Relaxed crystal structures

HfNb4C5 (I4/m), relaxed in r2SCAN:
{"group": "I4/m", "cell": {"a": 7.134, "c": 4.506}, "sites": [["Hf", "2a", 0, 0, 0], ["Nb", "8h", 0.2004, 0.4008, 0], ["C", "2b", 0, 0, 0.5], ["C", "8h", 0.302, 0.0991, 0]]}

HfMo4C5 (P63/mmc), relaxed in r2SCAN:
{"group": "P6_3/mmc", "cell": {"a": 2.995, "c": 27.528}, "sites": [["Hf", "2a", 0, 0, 0], ["Mo", "4f", "1/3", "2/3", 0.5977], ["Mo", "4f", "1/3", "2/3", 0.6992], ["C", "4f", "1/3", "2/3", 0.0517], ["C", "4f", "1/3", "2/3", 0.1496], ["C", "2c", "1/3", "2/3", 0.25]]}

HfTc4C5 (P63/mmc), relaxed in r2SCAN:
{"group": "P6_3/mmc", "cell": {"a": 2.975, "c": 26.895}, "sites": [["Hf", "2a", 0, 0, 0], ["Tc", "4f", "1/3", "2/3", 0.5977], ["Tc", "4f", "1/3", "2/3", 0.699], ["C", "4f", "1/3", "2/3", 0.0533], ["C", "4f", "1/3", "2/3", 0.1507], ["C", "2c", "1/3", "2/3", 0.25]]}

HfCr4C5 (P63/mmc), relaxed in r2SCAN:
{"group": "P6_3/mmc", "cell": {"a": 2.857, "c": 25.672}, "sites": [["Hf", "2a", 0, 0, 0], ["Cr", "4f", "1/3", "2/3", 0.6011], ["Cr", "4f", "1/3", "2/3", 0.7005], ["C", "4f", "1/3", "2/3", 0.058], ["C", "4f", "1/3", "2/3", 0.1525], ["C", "2c", "1/3", "2/3", 0.25]]}

HfMo4C5 (I4/m), relaxed in r2SCAN:
{"group": "I4/m", "cell": {"a": 7.056, "c": 4.351}, "sites": [["Hf", "2a", 0, 0, 0], ["Mo", "8h", 0.1845, 0.4168, 0], ["C", "2b", 0, 0, 0.5], ["C", "8h", 0.2998, 0.1051, 0]]}

HfMo4C5 (R-3m), relaxed in r2SCAN:
{"group": "R-3m", "cell": {"a": 3.007, "c": 40.797}, "sites": [["Hf", "3a", 0, 0, 0], ["Mo", "6c", 0, 0, 0.7325], ["Mo", "6c", 0, 0, 0.8008], ["C", "6c", 0, 0, 0.3681], ["C", "6c", 0, 0, 0.4337], ["C", "3b", 0, 0, 0.5]]}

HfMo4C5 (R-3m), relaxed in r2SCAN:
{"group": "R-3m", "cell": {"a": 3.017, "c": 40.208}, "sites": [["Hf", "3a", 0, 0, 0], ["Mo", "6c", 0, 0, 0.7333], ["Mo", "6c", 0, 0, 0.1336], ["C", "6c", 0, 0, 0.3684], ["C", "6c", 0, 0, 0.4338], ["C", "3b", 0, 0, 0.5]]}

HfMo4C5 (R-3m), relaxed in PBEsol:
{"group": "R-3m", "cell": {"a": 2.988, "c": 40.559}, "sites": [["Hf", "3a", 0, 0, 0], ["Mo", "6c", 0, 0, 0.7326], ["Mo", "6c", 0, 0, 0.8009], ["C", "6c", 0, 0, 0.3683], ["C", "6c", 0, 0, 0.4338], ["C", "3b", 0, 0, 0.5]]}
